Relaxed surfaces of Ir3AlGe3 (P41212)

Miller indices refer to the conventional cell with roughly a = 5.7 Å, c = 13.8 Å. A slab's termination, or an adsorbate's site, needn't be the most stable one. Unless it was free, the lattice is the bulk crystal's, which may come from another functional.

A (103) slab (12 Al, 36 Ge and 36 Ir atoms), relaxed in r2SCAN with the first 34 atoms held:
84
Lattice="5.6695 0 0 0 22.0701 0 0 0 25.1083" pbc="T T F"
Al 0.373 13.044 10.534
Ge 3.314 1.928 10.601
Ge 5.111 10.011 10.723
Ge 2.276 21.078 10.773
Ge 0.479 7.091 10.894
Al 3.208 18.044 10.962
Ge 0.004 3.829 11.272
Ge 2.831 14.901 11.318
Ge 2.356 11.516 11.797
Al 5.297 0.399 11.865
Ir 1.439 9.2 11.9
Ir 4.231 20.164 11.958
Ir 4.3 5.667 12.072
Ir 1.369 16.627 12.133
Ir 1.464 2.111 12.262
Ir 4.206 13.113 12.29
Ge 0.559 18.855 12.534
Ge 3.393 7.864 12.574
Ir 4.298 2.538 12.846
Ir 1.371 13.606 12.818
Ir 4.204 10.092 12.975
Ir 1.466 21.053 13.037
Ir 1.396 6.556 13.15
Al 2.462 4.25 13.243
Ir 4.274 17.519 13.209
Ge 5.191 15.203 13.311
Ge 2.839 0.821 13.836
Ge 5.666 11.818 13.791
Al 0.373 8.675 14.147
Ge 3.314 19.629 14.214
Ge 5.111 5.642 14.335
Ge 2.276 16.708 14.386
Ge 0.479 2.722 14.507
Al 3.208 13.675 14.575
Ge 2.695 4.54 7.403
Ge 0.191 8.302 7.749
Ge 0.025 12.044 7.731
Ge 2.902 19.333 7.686
Al 2.859 0.818 7.861
Ge 2.436 16.001 8.292
Al 5.287 4.946 8.402
Ir 4.17 2.772 8.53
Ir 4.326 10.039 8.518
Ir 1.432 13.817 8.546
Ir 1.39 21.026 8.598
Ge 0.415 1.232 8.675
Ir 1.512 6.464 8.693
Ir 4.24 17.534 8.812
Ge 3.3 12.291 8.856
Ir 4.347 7.089 9.232
Ir 1.417 18.125 9.21
Ir 1.419 3.377 9.327
Ir 4.158 14.489 9.335
Ir 1.439 10.942 9.541
Al 2.465 8.652 9.588
Ge 5.202 19.627 9.64
Ir 4.335 21.933 9.615
Ge 0.244 16.043 9.911
Ge 2.978 5.142 10.132
Ge 0.144 21.577 14.976
Ge 3.079 10.676 15.197
Ir 1.501 4.786 15.494
Ge 2.367 7.093 15.469
Al 5.3 18.067 15.52
Ir 4.274 15.777 15.567
Ir 4.254 1.272 15.781
Ir 1.323 12.231 15.773
Ir 4.252 8.594 15.898
Ir 1.512 19.63 15.876
Ir 1.405 9.185 16.296
Ge 0.465 14.429 16.252
Ge 3.25 3.418 16.433
Ir 4.346 20.255 16.415
Ir 4.224 5.693 16.511
Ir 1.335 1.877 16.578
Ir 4.267 12.903 16.563
Ir 1.491 16.681 16.59
Al 2.452 21.774 16.706
Ge 5.27 10.718 16.816
Al 0.024 3.832 17.247
Ge 0.067 7.386 17.422
Ge 2.859 14.675 17.377
Ge 3.026 18.417 17.359
Ge 5.53 0.11 17.706

A (103) slab (12 Al, 36 Ge and 36 Ir atoms), relaxed in r2SCAN with the first 33 atoms held:
84
Lattice="5.6695 0 0 0 22.0701 0 0 0 25.0374" pbc="T T F"
Al 0.373 4.306 10.584
Ge 3.314 15.259 10.652
Ge 5.111 1.273 10.773
Ge 2.276 12.339 10.823
Ge 0.479 20.423 10.945
Al 3.208 9.306 11.012
Ge 0.004 17.16 11.323
Ge 2.831 6.163 11.368
Ge 2.356 2.778 11.848
Ir 1.439 0.462 11.95
Al 5.297 13.731 11.915
Ir 4.231 11.425 12.009
Ir 4.3 18.999 12.122
Ir 1.369 7.889 12.184
Ir 4.206 4.375 12.34
Ir 1.464 15.443 12.313
Ge 0.559 10.117 12.584
Ge 3.393 21.196 12.625
Ir 1.371 4.868 12.869
Ir 4.298 15.87 12.896
Ir 4.204 1.354 13.025
Ir 1.466 12.314 13.087
Ir 1.396 19.887 13.2
Ir 4.274 8.781 13.259
Al 2.462 17.582 13.294
Ge 5.191 6.465 13.361
Ge 5.666 3.08 13.841
Ge 2.839 14.152 13.886
Al 0.373 22.007 14.197
Ge 3.314 10.89 14.264
Ge 2.276 7.97 14.436
Ge 5.111 18.974 14.386
Ge 0.479 16.053 14.557
Ge 5.413 6.827 7.416
Ge 2.702 17.87 7.453
Ge 0.171 3.05 7.561
Ge 2.849 10.573 7.663
Ge 0.162 21.587 7.775
Al 2.851 14.137 7.937
Ir 1.307 5.013 8.453
Ge 2.317 7.215 8.469
Al 5.281 18.274 8.452
Ir 4.348 1.29 8.56
Ir 1.37 12.268 8.649
Ir 4.174 16.092 8.58
Ir 4.226 8.753 8.733
Ge 0.413 14.555 8.733
Ir 1.506 19.789 8.745
Ge 3.328 3.532 8.873
Ir 1.413 9.352 9.234
Ir 4.332 20.406 9.298
Ir 4.193 5.73 9.384
Ir 1.419 16.704 9.37
Ir 1.426 2.22 9.582
Al 2.452 21.996 9.62
Ge 5.189 10.862 9.683
Ir 4.339 13.179 9.668
Ge 0.007 7.477 10.245
Ge 2.964 18.472 10.194
Al 3.134 4.931 14.56
Ge 3.106 1.952 15.268
Ge 0.34 12.955 15.337
Ge 2.393 20.419 15.505
Ir 4.235 6.987 15.595
Al 5.335 9.226 15.553
Ir 1.472 18.125 15.551
Ir 1.311 3.477 15.826
Ir 4.292 14.666 15.841
Ir 1.523 10.821 15.931
Ir 4.26 21.921 15.945
Ir 1.416 0.443 16.346
Ge 0.435 5.665 16.303
Ir 4.405 11.377 16.345
Ir 4.217 4.119 16.543
Ir 1.474 15.104 16.466
Ge 3.213 16.765 16.474
Ir 4.235 19.007 16.554
Ir 1.513 7.885 16.651
Al 2.626 12.97 16.72
Ge 5.286 1.975 16.879
Al 5.605 16.902 17.123
Ge 2.842 5.868 17.449
Ge 3.085 9.59 17.361
Ge 0.123 20.66 17.38

A (110) slab (12 Al, 36 Ge and 36 Ir atoms), relaxed in r2SCAN:
84
Lattice="8.0178 0 0 0 14.0642 0 0 0 27.1311" pbc="T T F"
Ge 2.05 6.013 7.016
Ge 5.968 8.052 7.016
Ir 0 7.032 7.722
Ge 6.434 5.19 7.836
Ge 1.584 8.874 7.836
Ir 4.05 5.033 7.87
Ir 3.968 9.032 7.87
Ge 0 0 8.92
Al 4.009 7.032 9.223
Ge 3.257 3.341 9.398
Ge 4.76 10.723 9.398
Al 0.344 3.421 9.533
Ir 1.781 5.406 9.482
Ir 6.237 8.658 9.482
Al 7.674 10.643 9.533
Ir 5.842 3.612 9.593
Ir 2.176 10.452 9.593
Ir 1.841 1.337 9.665
Ir 6.176 12.727 9.665
Al 4.009 0 10.044
Ge 0 7.032 10.177
Ge 6.409 1.771 11.06
Ge 1.608 12.294 11.06
Ge 5.614 5.323 11.201
Ge 2.404 8.742 11.201
Ir 4.003 2.102 11.463
Ir 4.015 11.962 11.463
Ir 0 0 11.58
Ir 7.998 4.97 11.63
Ir 0.02 9.095 11.63
Ir 4.009 7.032 11.718
Ge 2.462 5.12 11.806
Ge 5.556 8.944 11.806
Ge 1.692 1.605 12.087
Ge 6.326 12.46 12.087
Ge 4.009 0 12.876
Al 0 7.032 13.018
Ir 5.978 1.429 13.499
Ir 2.04 12.635 13.499
Ir 1.941 3.516 13.566
Al 4.533 3.516 13.566
Ge 7.375 3.516 13.566
Ir 5.978 5.603 13.632
Ir 2.04 8.461 13.632
Ge 0.643 10.548 13.566
Al 3.485 10.548 13.566
Ir 6.077 10.548 13.566
Al 0 0 14.113
Ge 4.009 7.032 14.255
Ge 1.692 5.427 15.044
Ge 6.326 8.637 15.044
Ge 2.462 1.912 15.325
Ge 5.556 12.152 15.325
Ir 4.009 0 15.413
Ir 7.998 2.062 15.501
Ir 0.02 12.002 15.501
Ir 0 7.032 15.551
Ir 4.003 4.93 15.668
Ir 4.015 9.134 15.668
Ge 5.614 1.71 15.93
Ge 2.404 12.355 15.93
Ge 6.409 5.261 16.071
Ge 1.608 8.803 16.071
Ge 0 0 16.954
Al 4.009 7.032 17.087
Ir 5.842 3.42 17.538
Ir 1.841 5.695 17.466
Ir 6.176 8.37 17.466
Ir 2.176 10.644 17.538
Ir 1.781 1.626 17.649
Al 0.344 3.611 17.598
Al 7.674 10.454 17.598
Ir 6.237 12.438 17.649
Ge 3.257 3.691 17.733
Ge 4.76 10.373 17.733
Al 4.009 0 17.908
Ge 0 7.032 18.211
Ge 6.434 1.842 19.295
Ir 4.05 1.999 19.262
Ir 3.968 12.065 19.262
Ge 1.584 12.222 19.295
Ir 0 0 19.409
Ge 2.05 1.02 20.115
Ge 5.968 13.045 20.115

A (102) slab (12 Al, 36 Ge and 36 Ir atoms), relaxed in r2SCAN with the first 31 atoms held:
84
Lattice="5.6695 0 0 0 18.0658 0 0 0 27.2836" pbc="T T F"
Ge 2.839 17.464 11.296
Ge 0.479 1.395 11.574
Ge 2.356 5.912 11.574
Ir 4.206 7.575 11.737
Ir 4.274 12.076 11.756
Ir 1.439 3.663 12.137
Ir 1.371 8.164 12.156
Ge 5.191 9.827 12.319
Ge 3.314 14.344 12.319
Ge 0.004 16.341 12.597
Ir 4.3 0.236 13.012
Ir 4.204 4.752 13.012
Ge 3.393 2.489 13.065
Ge 2.276 11.517 13.071
Ge 5.666 6.607 13.466
Ir 1.396 1.322 13.891
Al 3.208 8.583 13.863
Al 5.297 13.099 13.863
Ir 1.464 14.856 13.91
Al 0.373 3.598 14.443
Ir 4.231 10.859 14.416
Ir 4.298 15.391 14.396
Al 2.462 17.148 14.443
Ge 2.831 5.574 14.84
Ge 5.111 0.664 15.235
Ge 0.559 9.692 15.241
Ir 1.369 7.429 15.294
Ir 1.466 11.945 15.294
Ge 2.839 13.906 15.71
Ge 2.356 2.353 15.987
Ge 0.479 15.903 15.987
Ge 2.45 9.822 7.266
Ge 0.001 5.773 7.538
Ir 4.356 11.203 7.538
Ir 4.084 15.628 7.505
Ge 5.116 13.456 7.721
Ir 1.431 7.688 7.993
Ir 1.421 12.088 8.106
Ge 3.139 17.707 8.06
Ge 0.094 2.011 8.232
Ge 3.246 6.111 8.427
Ir 4.19 8.301 8.505
Ge 2.265 14.42 8.624
Ir 4.289 3.868 8.663
Ge 0.284 9.959 8.81
Al 5.342 16.655 9.391
Ir 1.398 0.441 9.492
Ir 1.449 4.942 9.468
Al 3.41 12.062 9.522
Ir 4.249 0.91 9.901
Al 2.471 2.696 9.969
Al 0.32 7.194 10.082
Ir 4.241 14.482 10.077
Ge 2.865 9.097 10.355
Ge 0.557 13.186 10.58
Ge 5.13 4.342 10.799
Ir 1.46 15.499 10.817
Ir 1.385 10.926 10.871
Ir 4.255 8.505 16.148
Ir 4.198 4.003 16.236
Ir 1.369 4.597 16.537
Ir 1.475 0.132 16.601
Ge 3.266 10.722 16.729
Ge 5.183 6.26 16.768
Ge 0.097 12.761 17.07
Ir 4.214 1.075 17.455
Ge 2.302 7.659 17.51
Ir 4.282 14.684 17.486
Ge 3.342 16.894 17.659
Ge 0.003 2.94 17.886
Al 5.367 9.537 18.23
Ir 1.314 15.589 18.215
Al 3.172 5.058 18.371
Ir 1.546 11.178 18.392
Al 2.452 13.445 18.719
Ir 4.325 7.293 18.835
Ir 4.316 11.825 18.761
Al 0.309 17.821 18.767
Ge 2.352 1.597 18.996
Ir 1.406 3.833 19.52
Ir 1.281 8.259 19.498
Ge 5.539 13.961 19.601
Ge 3.146 9.772 19.689
Ge 0.457 6.002 19.82

A (213) slab (20 Al, 60 Ge and 60 Ir atoms), relaxed in r2SCAN with the first 46 atoms held:
140
Lattice="12.6773 0 0 -2.5355 15.9894 0 0 0 24.7325" pbc="T T F"
Ge 9.896 4.823 10.545
Ge 8.621 12.871 10.521
Al -0.768 11.012 10.84
Ge 0.642 3.04 10.882
Ge 1.893 11.434 11.62
Ge 5.841 1.538 11.739
Al 3.303 3.462 11.662
Ir -0.602 5.053 11.666
Al 7.44 7.475 11.691
Ir -1.933 13.085 11.737
Ge -1.054 7.534 11.801
Ir 3.191 7.508 11.752
Ge 4.57 9.478 11.761
Ge 6.125 15.537 11.816
Ir 6.971 9.981 11.871
Al -2.369 15.597 11.926
Ir 1.88 15.564 11.866
Ir 8.242 2.035 11.961
Ir 0.594 9.356 12.231
Ir 1.942 1.391 12.287
Ir 4.372 11.827 12.347
Ge 10.643 1.852 12.442
Ir 5.77 3.853 12.385
Ge 9.372 9.895 12.408
Ge 1.521 5.953 12.511
Ir 9.559 6.309 12.472
Ge 0.246 13.898 12.542
Ir 8.189 14.305 12.475
Ge 4.825 6.029 12.776
Ge 3.55 14.077 12.751
Ge 8.249 4.246 13.112
Al 6.839 12.218 13.07
Al 10.909 4.668 13.892
Ir 7.004 6.259 13.897
Al 2.369 8.681 13.921
Ge 9.5 12.64 13.851
Ge 3.589 0.754 14.046
Ge 0.77 2.744 13.969
Ge 6.553 8.741 14.031
Ir 10.797 8.714 13.982
Ge -0.501 10.684 13.991
Ir 5.673 14.292 13.967
Ir 12.022 0.781 14.096
Ir 1.9 11.187 14.101
Al 7.773 0.814 14.157
Ir 3.171 3.241 14.191
Ge 2.326 6.886 6.877
Ge 1.006 14.977 7.042
Ge 9.1 4.8 7.412
Al 5.299 5.392 7.438
Ge -0.026 7.845 7.39
Ge 3.975 13.337 7.386
Ir 0.612 5.305 7.462
Ir 4.429 7.617 7.513
Al -1.302 15.905 7.524
Ir 8.255 10.191 7.648
Al 7.709 12.796 7.566
Ir -0.693 13.363 7.568
Ir 3.202 15.566 7.617
Ir 9.542 2.272 7.653
Ge 6.939 8.014 7.894
Ir 1.903 9.352 7.92
Ge 10.115 11.843 7.931
Ge 8.28 0.07 7.956
Ir 3.286 1.362 7.98
Ir 7.033 3.82 8.042
Ge 11.479 3.802 7.965
Ir 10.697 6.512 8.047
Ge 2.192 3.564 8.141
Ir 5.608 11.792 8.071
Ge 0.909 11.601 8.15
Ir 9.417 14.463 8.203
Ge 5.681 1.856 8.475
Al 4.251 9.794 8.657
Ge 10.823 0.502 8.992
Ge 9.531 8.464 8.999
Ir 4.4 3.878 9.261
Ir 3.048 11.882 9.395
Ir 8.225 6.394 9.462
Ge 6.84 10.307 9.526
Al 8.245 2.338 9.607
Al -0.119 6.232 9.595
Ge 3.959 6.357 9.584
Ir 6.906 14.445 9.558
Ir -0.728 8.688 9.687
Ge -1.41 14.324 9.722
Al 2.664 14.383 9.697
Ir 0.539 0.765 9.79
Ir 7.003 0.162 10.081
Ir 5.674 8.084 10.064
Ir 9.535 10.667 10.145
Ge 3.008 0.697 10.202
Ir 10.886 2.672 10.168
Ge 6.478 4.897 10.221
Ge 1.719 8.707 10.156
Ge 5.184 12.858 10.241
Ir 1.974 5.024 10.258
Ir 0.594 13.013 10.257
Ir 8.161 10.596 14.447
Ir 9.51 2.621 14.526
Ge 5.672 3.055 14.641
Ge 4.44 11.163 14.616
Ir 0.737 5.063 14.683
Ge 9.102 7.201 14.732
Ir -0.629 13.023 14.681
Ge 7.842 15.136 14.755
Ir 4.567 7.405 14.889
Ir 3.172 15.482 14.852
Ge -0.393 7.133 15.238
Ge -1.725 15.136 15.334
Al 1.795 13.43 15.423
Ge 3.202 5.39 15.546
Ir 1.916 7.528 16.016
Al 5.941 5.703 16.136
Ir 5.847 9.842 16.15
Al 9.813 10.033 16.055
Ir 0.545 15.602 16.098
Ir 9.475 12.744 16.242
Ge 4.515 13.752 16.157
Ir 7.116 1.912 16.257
Ge 11.02 2.129 16.281
Ir 10.814 4.769 16.328
Ge 1.39 10.045 16.254
Al 2.588 2.123 16.368
Ge 7.18 11.803 16.445
Ge 8.442 3.903 16.484
Ir 3.232 11.661 16.546
Ir 4.589 3.613 16.66
Ir -0.776 9.111 16.702
Ir 7.003 14.176 16.735
Ge 4.963 1.02 16.837
Ir 0.406 1.105 16.772
Ge 0.322 3.697 16.801
Ir 8.42 6.281 16.801
Ge 3.712 8.996 16.773
Ge -1.042 11.682 16.805
Ge 8.426 0.194 17.168
Ge 7.039 8.107 17.204
Ge 10.637 7.1 17.395
Al 9.237 15.042 17.373
